Relaxed surfaces of ZrHgTl6 (P4mm)

Miller indices refer to the conventional cell with roughly a = 3.3 Å, c = 18.8 Å. A slab's termination, or an adsorbate's site, needn't be the most stable one. Unless it was free, the lattice is the bulk crystal's, which may come from another functional.

A (001) slab (1 Hg, 6 Tl and 1 Zr atoms), relaxed in r2SCAN with the first 4 atoms held:
8
Lattice="3.3362 0 0 0 3.3362 0 0 0 31.8574" pbc="T T F"
Zr 0 0 12.127
Hg 1.668 1.668 14.025
Tl 0 0 16.355
Tl 1.668 1.668 19.119
Tl 0 0 7.517
Tl 1.668 1.668 10.02
Tl 0 0 21.704
Tl 1.668 1.668 24.294

A (001) slab (1 Hg, 6 Tl and 1 Zr atoms), relaxed in r2SCAN with the first 3 atoms held:
8
Lattice="3.3362 0 0 0 3.3362 0 0 0 31.963" pbc="T T F"
Tl 1.668 1.668 12.739
Tl 0 0 15.608
Tl 1.668 1.668 18.138
Tl 1.668 1.668 7.472
Tl 0 0 10.138
Zr 0 0 20.217
Hg 1.668 1.668 22.099
Tl 0 0 24.446
